Relaxed structures: InP/Al0.0625Ga0.9375As0.5Sb0.5 on InP(001)

Each layer is strained to the substrate's lattice, and an alloy is one quasirandom cell.

A superlattice of the two layers (Al2As10Ga22In24P24Sb14), relaxed in r2SCAN:
96
Lattice="8.3226 0 0 0 8.3226 0 0 0 35.2804" pbc="T T T"
In 4.188 4.1 0.727
In 0.005 0.011 0.837
In 4.163 0.054 0.76
In 8.299 4.157 0.802
P 2.101 4.149 2.209
P 2.104 0.014 2.256
P 6.225 0.012 2.257
P 6.223 4.148 2.256
In 2.084 2.094 3.719
In 6.239 2.079 3.735
In 2.102 6.23 3.691
In 6.224 6.242 3.707
P 0.005 6.239 5.146
P 0.004 2.083 5.18
P 4.158 2.083 5.189
P 4.159 6.238 5.183
In 0 4.17 6.633
In 4.161 4.162 6.649
In 0.002 8.314 6.628
In 4.159 8.321 6.644
P 2.077 4.162 8.1
P 6.246 4.162 8.101
P 2.077 8.32 8.1
P 6.245 8.32 8.1
In 2.079 2.08 9.56
In 6.242 2.081 9.564
In 2.078 6.241 9.562
In 6.242 6.239 9.566
P 0.002 2.084 11.024
P 4.157 2.082 11.029
P 0.002 6.237 11.025
P 4.157 6.237 11.023
In 0 -0.001 12.477
In 0.01 4.16 12.493
In 4.147 4.164 12.497
In 4.158 8.316 12.484
P 6.242 4.166 13.939
P 2.075 8.315 13.943
P 6.244 8.315 13.936
P 2.076 4.166 13.982
In 2.082 2.06 15.417
In 6.234 2.08 15.382
In 6.254 6.239 15.406
In 2.065 6.261 15.44
P 4.174 2.066 16.877
P 8.302 2.062 16.875
P 8.304 6.247 16.929
P 4.176 6.26 16.877
Ga 8.314 4.123 18.125
Ga 4.168 4.166 18.083
Ga 4.223 -0.001 18.161
Al 8.233 0.019 18.157
As 6.226 0.028 19.592
Sb 2.083 0.018 19.664
Sb 2.1 4.139 19.66
Sb 6.223 4.148 19.664
Ga 6.238 6.377 21.04
Ga 6.166 1.96 21.127
Ga 2.081 6.24 21.179
Ga 2.186 2.075 21.255
As 4.214 2.035 22.639
Sb 8.297 2.046 22.669
Sb 4.204 6.268 22.661
Sb 8.278 6.28 22.67
Ga 4.274 4.043 24.056
Ga 4.171 0.099 24.165
Ga 8.196 4.159 24.175
Ga 0 0.005 24.28
As 2.119 0.039 25.579
As 6.211 0.027 25.579
Sb 2.111 4.137 25.559
As 6.195 4.128 25.58
Ga 6.145 6.244 26.896
Ga 6.227 2.072 26.976
Ga 2.194 6.352 26.978
Ga 2.088 1.985 27.07
As 8.286 2.038 28.373
As 4.19 2.05 28.387
As 4.199 6.283 28.386
Sb 8.301 6.266 28.4
Ga 4.166 4.164 29.684
Ga 4.262 0.012 29.807
Ga 0.002 4.033 29.785
Al 8.195 0.125 29.903
Sb 2.11 0.045 31.306
As 6.199 0.06 31.334
Sb 2.119 4.116 31.298
Sb 6.21 4.138 31.293
Ga 6.243 6.347 32.711
Ga 6.127 2.014 32.849
Ga 2.072 6.243 32.792
Ga 2.223 2.077 32.934
Sb 8.315 2.067 34.302
Sb 4.18 6.255 34.291
Sb 8.297 6.264 34.307
As 4.196 2.062 34.366
